Relaxed structures: Fm-3m CaS(100) on Pnma SrHfO3(010)

2 cells of CaS(100) on 1 of SrHfO3(010), with [010] along [001]; the film is strained by +1.7% and +1.4% in the plane and −0.3% along its normal. The learned potential PET-MAD placed the film on the substrate, for up to three pairs of terminations. DFT then relaxed up to 6 Å on each side of the interface, with the rest of the substrate held and the rest of the film rigid, and the same atoms of each slab alone.

The interface (14 Ca, 10 Hf, 30 O, 14 S and 10 Sr atoms), relaxed in r2SCAN+rVV10:
78
Lattice="5.7614 0 0 0 5.779 0 0 0 51.2" pbc="T T F"
O 3.241 2.734 6.744
O 5.402 5.622 6.744
Sr 2.999 0.218 6.884
Sr 5.648 3.11 6.888
O 1.177 1.712 8.506
O 1.706 4.602 8.507
Hf 0.015 0.022 8.74
Hf 2.866 2.91 8.74
O 4.068 1.192 9.027
O 4.577 4.08 9.028
O 0.386 0.096 10.823
Sr 5.743 2.741 10.84
O 2.497 2.986 10.823
Sr 2.902 5.629 10.838
O 4.139 1.263 12.563
O 4.503 4.152 12.563
Hf 0 0 12.854
Hf 2.881 2.889 12.854
O 1.258 1.627 13.145
O 1.622 4.516 13.145
Sr 2.851 0.141 14.891
O 3.273 2.81 14.891
Sr 0.03 3.031 14.891
O 5.369 5.7 14.891
O 1.258 1.627 16.636
O 1.622 4.516 16.636
Hf 0 0 16.927
Hf 2.881 2.889 16.927
O 4.139 1.263 17.219
O 4.503 4.152 17.219
O 0.393 0.079 18.964
Sr 5.731 2.748 18.964
O 2.488 2.969 18.964
Sr 2.91 5.638 18.964
O 4.133 1.252 20.715
O 4.51 4.14 20.71
Hf 2.874 2.886 20.994
Hf 0.002 5.773 20.993
O 1.25 1.626 21.29
O 1.63 4.518 21.288
O 3.251 2.798 23.04
O 5.391 5.68 23.04
Sr 2.842 0.148 23.066
Sr 0.035 3.034 23.065
O 1.207 1.645 24.834
O 1.676 4.538 24.844
Hf 5.724 0.006 25.051
Hf 2.911 2.896 25.05
O 3.972 1.078 25.26
O 4.669 3.966 25.264
Ca 2.958 0.09 27.259
Ca 5.675 2.986 27.266
S 0.105 0.081 27.61
S 2.769 2.966 27.61
Ca 0.008 0.08 30.345
S 2.895 0.081 30.264
Ca 2.86 2.97 30.344
S 5.732 2.972 30.264
Ca 2.872 0.082 33.121
S 5.753 0.082 33.121
S 2.872 2.972 33.121
Ca 5.753 2.972 33.121
S 2.872 0.082 35.954
Ca 5.753 0.082 35.954
Ca 2.872 2.972 35.954
S 5.753 2.972 35.954
Ca 2.872 0.082 38.787
S 5.753 0.082 38.787
S 2.872 2.972 38.787
Ca 5.753 2.972 38.787
S 2.873 0.083 41.597
Ca 5.757 0.083 41.632
Ca 2.876 2.973 41.632
S 5.754 2.972 41.597
Ca 2.876 0.081 44.373
Ca 5.757 2.971 44.373
S 5.757 0.083 44.456
S 2.876 2.972 44.456

The strained slab of Fm-3m CaS(100) alone (14 Ca and 14 S atoms), relaxed in r2SCAN+rVV10:
28
Lattice="5.7614 0 0 0 5.779 0 0 0 30.24" pbc="T T F"
S 5.754 0.082 6.617
S 2.874 2.971 6.617
Ca 2.874 0.082 6.71
Ca 5.755 2.971 6.71
Ca 5.754 0.082 9.45
Ca 2.873 2.971 9.45
S 2.873 0.082 9.472
S 5.754 2.972 9.472
Ca 2.872 0.082 12.287
S 5.753 0.082 12.287
S 2.872 2.972 12.287
Ca 5.753 2.972 12.287
S 2.872 0.082 15.12
Ca 5.753 0.082 15.12
Ca 2.872 2.972 15.12
S 5.753 2.972 15.12
Ca 2.872 0.082 17.953
S 5.753 0.082 17.953
S 2.872 2.972 17.953
Ca 5.753 2.972 17.953
S 2.873 0.083 20.763
Ca 5.757 0.083 20.798
Ca 2.876 2.973 20.798
S 5.754 2.972 20.763
Ca 2.876 0.081 23.539
Ca 5.757 2.971 23.539
S 5.757 0.083 23.622
S 2.876 2.972 23.622

The interface (14 Ca, 10 Hf, 30 O, 14 S and 10 Sr atoms), relaxed in r2SCAN+rVV10:
78
Lattice="5.7614 0 0 0 5.779 0 0 0 51.2" pbc="T T F"
O 4.234 1.351 6.609
O 4.414 4.239 6.602
Hf 5.706 0.008 6.858
Hf 2.937 2.899 6.858
O 1.383 1.493 7.039
O 1.503 4.384 7.04
Sr 2.836 0.076 8.671
Sr 0.044 2.965 8.668
O 3.25 2.837 8.797
O 5.396 5.722 8.796
O 1.238 1.646 10.538
O 1.643 4.537 10.541
Hf 2.87 2.878 10.843
Hf 0.008 5.767 10.843
O 4.139 1.263 11.121
O 4.503 4.152 11.121
O 0.393 0.079 12.866
Sr 5.731 2.748 12.866
O 2.488 2.969 12.866
Sr 2.91 5.638 12.866
O 4.139 1.263 14.611
O 4.503 4.152 14.611
Hf 0 0 14.903
Hf 2.881 2.889 14.903
O 1.258 1.627 15.194
O 1.622 4.516 15.194
Sr 2.851 0.141 16.939
O 3.273 2.81 16.939
Sr 0.03 3.031 16.939
O 5.369 5.7 16.939
O 1.258 1.627 18.684
O 1.622 4.516 18.684
Hf 0 0 18.976
Hf 2.881 2.889 18.976
O 4.139 1.263 19.267
O 4.503 4.152 19.267
O 0.38 0.085 21.01
Sr 5.745 2.755 20.998
O 2.502 2.975 21.009
Sr 2.901 5.642 20.997
O 4.142 1.269 22.812
O 4.498 4.158 22.807
Hf 0.016 0.007 23.078
Hf 2.859 2.897 23.079
O 1.249 1.635 23.268
O 1.629 4.525 23.267
Sr 2.966 0.119 24.867
Sr 5.676 3.018 24.866
O 3.146 2.809 25.129
O 5.495 5.687 25.129
Ca 2.92 2.876 27.535
Ca 5.723 5.765 27.534
S 0.042 2.87 27.679
S 2.837 5.76 27.679
S 2.889 2.875 30.426
S 5.749 5.764 30.425
Ca 0.009 2.874 30.461
Ca 2.873 5.763 30.461
Ca 2.879 2.876 33.263
S 5.76 2.876 33.263
S 2.879 5.765 33.263
Ca 5.76 5.765 33.263
S 2.879 2.876 36.096
Ca 5.76 2.876 36.096
Ca 2.879 5.765 36.096
S 5.76 5.765 36.096
Ca 2.879 2.876 38.929
S 5.76 2.876 38.929
S 2.879 5.765 38.929
Ca 5.76 5.765 38.929
S 2.88 2.876 41.74
S 5.761 5.766 41.74
Ca 0.003 2.877 41.774
Ca 2.883 5.766 41.774
Ca 2.883 2.874 44.515
Ca 0.003 5.764 44.515
S 0.002 2.876 44.599
S 2.883 5.766 44.599
